Relaxed structures: Nb6InS8

One point defect at a time was put into Nb6InS8: S-on-Nb antisite (site 1 of 2); S interstitial. The perfect cell has 30 atoms. Its lattice was held, and the atoms relaxed.

A neutral S-on-Nb antisite (site 1 of 2) in Nb6InS8 (P3), 30-atom cell, relaxed in r2SCAN:
30
Lattice="0 0 6.7353 9.7106 0 0 -4.8553 8.4096 0" pbc="T T T"
S 7.723 2.324 1.101
S 3.114 0.472 1.2
Nb 5.566 0.925 1.209
Nb 2.945 3.168 1.188
S 3.754 5.519 1.209
S 0.024 5.589 1.194
Nb 6.144 4.347 1.254
S 4.843 2.793 2.894
S 1.234 2.879 2.892
S -1.895 3.995 2.89
Nb 1.975 5.244 2.899
S -3.099 6.284 2.896
Nb -0.652 7.453 2.898
S 1.793 7.896 2.895
In 0.065 0.111 3.339
Nb 6.148 4.346 4.531
S 3.114 0.473 4.598
Nb 5.567 0.927 4.584
Nb 2.946 3.169 4.599
S 3.755 5.518 4.589
S 0.021 5.587 4.599
S 7.712 2.324 4.717
S 4.883 2.819 6.265
S 1.143 2.902 6.258
Nb -1.255 4.052 6.266
Nb 1.963 5.27 6.263
S -2.848 5.961 6.259
Nb -0.587 7.459 6.264
S 1.833 7.915 6.261
In 0.045 0.013 6.701

A neutral S-on-Nb antisite (site 1 of 2) in Nb6InS8 (P3), 30-atom cell, relaxed in PBEsol:
30
Lattice="0 0 6.6764 9.5458 0 0 -4.7729 8.2669 0" pbc="T T T"
In -4.726 8.261 0.038
S 7.626 2.271 1.091
S 3.037 0.463 1.183
Nb 5.482 0.947 1.206
Nb 2.919 3.093 1.168
Nb 6.016 4.263 1.24
S 3.697 5.445 1.193
S 0.01 5.476 1.203
S 4.758 2.747 2.862
S 1.204 2.833 2.86
S -1.836 3.923 2.857
Nb 1.93 5.189 2.87
S -3.05 6.182 2.863
Nb -0.66 7.301 2.869
S 1.774 7.762 2.864
In 0.042 0.139 3.377
Nb 5.482 0.95 4.527
Nb 6.02 4.259 4.482
S 3.7 5.444 4.547
S 0.005 5.472 4.53
S 3.037 0.465 4.557
Nb 2.921 3.094 4.558
S 7.615 2.267 4.679
S 1.127 2.84 6.196
S 4.818 2.761 6.205
Nb -1.183 4.004 6.208
Nb 1.907 5.209 6.203
S -2.815 5.87 6.196
Nb -0.604 7.294 6.205
S 1.797 7.781 6.2

A neutral S interstitial in Nb6InS8 (P3), 30-atom cell, relaxed in r2SCAN:
31
Lattice="0 0 6.7353 9.7106 0 0 -4.8553 8.4096 0" pbc="T T T"
Nb 5.484 0.901 1.196
S 7.61 2.469 1.226
Nb 2.826 3.143 1.248
Nb 6.05 4.34 1.217
S 3.675 5.436 1.22
S -0.069 5.581 1.208
S 3.062 0.481 1.253
S 9.229 0.048 1.599
S 4.807 2.785 2.909
S 1.035 2.908 2.9
Nb -1.357 4.071 2.925
Nb 1.896 5.228 2.883
S -2.955 5.984 2.9
Nb -0.733 7.455 2.936
S 1.681 7.879 2.896
In 4.988 7.891 3.814
Nb 2.841 3.164 4.542
S 3.074 0.533 4.563
Nb 5.5 0.896 4.601
S 7.697 2.388 4.583
Nb 6.096 4.286 4.589
S 3.672 5.522 4.585
S -0.049 5.58 4.602
Nb -0.701 7.466 6.241
S 4.792 2.792 6.257
S 1.066 2.864 6.259
Nb -1.362 4.059 6.258
Nb 1.913 5.236 6.29
S -2.953 5.956 6.267
S 1.732 7.881 6.277
In 0.883 0.096 6.397

A neutral S interstitial in Nb6InS8 (P3), 30-atom cell, relaxed in PBEsol:
31
Lattice="0 0 6.6764 9.5458 0 0 -4.7729 8.2669 0" pbc="T T T"
Nb 5.422 0.928 1.189
S 7.537 2.382 1.219
Nb 2.824 3.047 1.226
Nb 5.923 4.238 1.232
S 3.626 5.365 1.219
S -0.049 5.486 1.195
S 3.026 0.467 1.262
S 4.338 8.208 1.524
S 4.734 2.722 2.884
S 1.042 2.817 2.87
Nb -1.274 4.006 2.873
Nb 1.851 5.155 2.865
S -2.898 5.881 2.872
Nb -0.738 7.267 2.909
S 1.677 7.746 2.864
In 4.352 8.147 3.904
S 3.009 0.498 4.508
S 7.605 2.34 4.537
Nb 2.834 3.07 4.52
Nb 5.96 4.21 4.513
S 3.635 5.429 4.541
Nb 5.416 0.916 4.564
S -0.038 5.472 4.566
S 4.728 2.746 6.2
S 1.056 2.82 6.208
Nb -1.271 3.977 6.218
Nb 1.875 5.174 6.229
S -2.905 5.821 6.209
Nb -0.698 7.299 6.195
S 1.725 7.754 6.225
In 0.946 0.072 6.285
